Relaxed crystal structures

Tl2LuPtTe4 (R-3m), relaxed in rev-vdW-DF2:
{"group": "R-3m", "cell": {"a": 4.205, "c": 47.538}, "sites": [["Lu", "3a", 0, 0, 0], ["Pt", "3b", 0, 0, 0.5], ["Te", "6c", 0, 0, 0.3707], ["Tl", "6c", 0, 0, 0.7543], ["Te", "6c", 0, 0, 0.1385]]}

KPtSc2Te6 (R-3m), relaxed in rev-vdW-DF2:
{"group": "R-3m", "cell": {"a": 4.118, "c": 58.822}, "sites": [["K", "3a", 0, 0, 0], ["Pt", "3b", 0, 0, 0.5], ["Te", "6c", 0, 0, 0.7087], ["Sc", "6c", 0, 0, 0.404], ["Te", "6c", 0, 0, 0.0993], ["Te", "6c", 0, 0, 0.8107]]}

PtScTe4 (P-3m1), relaxed in rev-vdW-DF2:
{"group": "P-3m1", "cell": {"a": 4.054, "c": 11.461}, "sites": [["Sc", "1a", 0, 0, 0], ["Pt", "1b", 0, 0, 0.5], ["Te", "2d", "1/3", "2/3", 0.1494], ["Te", "2d", "2/3", "1/3", 0.381]]}

YPt2Te6 (P-3m1), relaxed in rev-vdW-DF2:
{"group": "P-3m1", "cell": {"a": 4.1, "c": 16.927}, "sites": [["Y", "1a", 0, 0, 0], ["Te", "2d", "1/3", "2/3", 0.1119], ["Te", "2d", "2/3", "1/3", 0.2655], ["Pt", "2c", 0, 0, 0.346], ["Te", "2d", "1/3", "2/3", 0.4247]]}

LuPt2Te6 (P-3m1), relaxed in rev-vdW-DF2:
{"group": "P-3m1", "cell": {"a": 4.085, "c": 16.88}, "sites": [["Lu", "1a", 0, 0, 0], ["Te", "2d", "1/3", "2/3", 0.108], ["Te", "2d", "2/3", "1/3", 0.2639], ["Pt", "2c", 0, 0, 0.3449], ["Te", "2d", "1/3", "2/3", 0.4243]]}

MgPt2Te6 (P-3m1), relaxed in rev-vdW-DF2:
{"group": "P-3m1", "cell": {"a": 4.069, "c": 16.29}, "sites": [["Mg", "1a", 0, 0, 0], ["Te", "2d", "1/3", "2/3", 0.1067], ["Te", "2d", "2/3", "1/3", 0.2531], ["Pt", "2c", 0, 0, 0.3391], ["Te", "2d", "1/3", "2/3", 0.4216]]}

KPtScTe4 (P3m1), relaxed in rev-vdW-DF2:
{"group": "P3m1", "cell": {"a": 4.132, "c": 13.658}, "sites": [["Sc", "1a", 0, 0, 0], ["Te", "1b", "1/3", "2/3", 0.1246], ["K", "1a", 0, 0, 0.3029], ["Te", "1c", "2/3", "1/3", 0.4946], ["Pt", "1a", 0, 0, 0.5923], ["Te", "1b", "1/3", "2/3", 0.6929], ["Te", "1c", "2/3", "1/3", 0.8779]]}

Pt2ScTe6 (P-3m1), relaxed in rev-vdW-DF2:
{"group": "P-3m1", "cell": {"a": 4.056, "c": 16.748}, "sites": [["Sc", "1a", 0, 0, 0], ["Te", "2d", "1/3", "2/3", 0.1022], ["Te", "2d", "2/3", "1/3", 0.2594], ["Pt", "2c", 0, 0, 0.3421], ["Te", "2d", "1/3", "2/3", 0.423]]}

LuPt2Te6 (P-3m1), relaxed in r2SCAN:
{"group": "P-3m1", "cell": {"a": 4.082, "c": 17.343}, "sites": [["Lu", "1a", 0, 0, 0], ["Te", "2d", "1/3", "2/3", 0.1051], ["Te", "2d", "2/3", "1/3", 0.2649], ["Pt", "2c", 0, 0, 0.3431], ["Te", "2d", "1/3", "2/3", 0.4194]]}
